Relaxed structures from a DFT study of gaseous Cu(allyl)2; name: bis(allyl)copper

They can include metastable forms and fragments. An ion may have rearranged or come apart. Learned potentials proposed many of the starting structures.

The neutral form of Cu(allyl)2 (6 C, 1 Cu and 10 H atoms, doublet), relaxed in ωB97X-D3(BJ):
17
pbc="F F F"
Cu 0.052 0.206 -0.026
C 1.005 1.116 1.537
C 0.495 -0.147 1.953
C 0.937 -1.387 1.485
H 0.587 2.027 1.971
H 2.045 1.186 1.196
H -0.414 -0.144 2.569
H 0.424 -2.307 1.771
H 1.892 -1.48 0.957
C -0.249 1.214 -1.8
C -0.603 -0.157 -1.934
C -1.633 -0.792 -1.232
H -1.02 1.943 -1.525
H 0.596 1.606 -2.371
H 0.094 -0.804 -2.483
H -1.775 -1.872 -1.307
H -2.432 -0.208 -0.761

The cation of Cu(allyl)2 (6 C, 1 Cu and 10 H atoms, charge +1, singlet), relaxed in ωB97X-D3(BJ):
17
pbc="F F F"
Cu 0 -0.001 0
C 1.234 1.016 1.269
C 0.493 0.034 1.965
C 0.472 -1.301 1.504
H 1.107 2.074 1.509
H 2.17 0.742 0.765
H -0.293 0.362 2.657
H -0.239 -2.017 1.923
H 1.358 -1.727 1.013
C -0.47 1.3 -1.501
C -0.493 -0.034 -1.965
C -1.236 -1.015 -1.272
H -1.356 1.727 -1.012
H 0.242 2.016 -1.918
H 0.294 -0.362 -2.656
H -1.111 -2.073 -1.514
H -2.172 -0.74 -0.767

The anion of Cu(allyl)2 (6 C, 1 Cu and 10 H atoms, charge -1, singlet), relaxed in ωB97X-D3(BJ):
17
pbc="F F F"
Cu -0.208 0.723 0.147
C -0.068 0.385 2.102
C 0.931 -0.667 2.338
C 2.213 -0.55 2.759
H -1.077 0.059 2.417
H 0.189 1.327 2.622
H 0.593 -1.69 2.103
H 2.874 -1.422 2.831
H 2.644 0.429 3.006
C -0.36 1.097 -1.8
C -0.695 -0.148 -2.505
C -1.892 -0.563 -2.985
H -1.116 1.887 -1.967
H 0.634 1.477 -2.107
H 0.142 -0.855 -2.624
H -2.016 -1.554 -3.436
H -2.788 0.066 -2.902
